Sr2Co2In (Immm)

The starting structure is a guess, made by putting other elements into a known structure and scaling its cell.

Structure relaxed by PBEsol in a DFT program. Relaxed separately: the hybrid HSE06, the machine-learned potential MACE-MPA-0 and r2SCAN.

Computing times, on virtual CPUs of a shared Intel Xeon server
Method | k-points | One run
PBEsol | 10×10×10 | 5.5 min on 2 CPUs
r2SCAN | 10×10×10 | 1.8 min on 6 CPUs
HSE06 | 8×8×8 | 2.2 min on 16 CPUs
HISS | 8×8×8 | 2.3 min on 16 CPUs
MACE-MPA-0 | n/a | under 1 s on 1 CPU
PBEsol+DMFT (w2dynamics) | 8×8×8 | not given
One run is the wall time to compute the 5-atom cell from scratch, at fixed geometry with those k-points, plus any analysis of its bands, orbitals and charges, which differs between methods. DMFT's k-points and times are for primitive cells, which can have fewer atoms, and one run covers its bands and all the iterations of its loop.

HSE06 tends to make a metal's bands too wide and its moments too large, so a GGA is often nearer to measurement. The density of states is a broadened average over interpolated bands, and can be 20% or more from the value at the Fermi level itself. Bulk Sr2Co2In was computed with parallel spins. At its relaxed geometry under PBEsol, the lower of two antiparallel starts ends within 15 meV per magnetic atom, so the true order is left open. A review of the runs doubts the spin moment per atom, density of states and formation energy from HSE06 and HISS, as the run may have ended in a false, metastable or unconverged electronic or spin state.

The crystal is orthorhombic (Immm). Its primitive cell in extended XYZ format, in Å:
5
Lattice="-2.1713 2.7038 4.8135 2.1713 -2.7038 4.8135 2.1713 2.7038 -4.8135" pbc="T T T"
Co 0 1.557 0
Co 0 3.85 0
Sr 0 0 2.899
Sr 0 0 6.728
In 2.171 0 0

Property | Method and value
Formation energy (eV/atom) | PBEsol gives 0.118, MACE-MPA-0 gives 0.089
Spin moment per atom (μB) | PBEsol gives 0.30, HSE06 gives 0.77, r2SCAN gives 0.66
Volume per atom (Å³) | PBEsol gives 22.61, MACE-MPA-0 gives 24.69
Bulk modulus (GPa) | PBEsol gives 52, MACE-MPA-0 gives 36
Density of states at E_F (states/eV per atom) | PBEsol gives 0.84, HSE06 gives 0.51, r2SCAN gives 0.48
Shear modulus (GPa) | PBEsol gives 26, MACE-MPA-0 gives 23
Debye temperature from elasticity (K) | PBEsol gives 243, MACE-MPA-0 gives 233
Highest phonon at Γ (cm⁻¹) | PBEsol gives 192, MACE-MPA-0 gives 183

It has no band gap in PBEsol, and the states at the Fermi level are mainly Co d. It has none in HSE06 or HISS either. Dynamical mean-field theory (PBEsol+DMFT in w2dynamics; U = 7.3 eV and J = 0.88 eV on Co d) describes the paramagnet at 600 K. Such results depend on U and J. The paramagnet is a Fermi liquid. It has a mass enhancement of 2.1 and no large unscreened d moment.

At 0 K, PBEsol finds no imaginary vibration at the zone centre. In PBEsol it is unstable against its elements.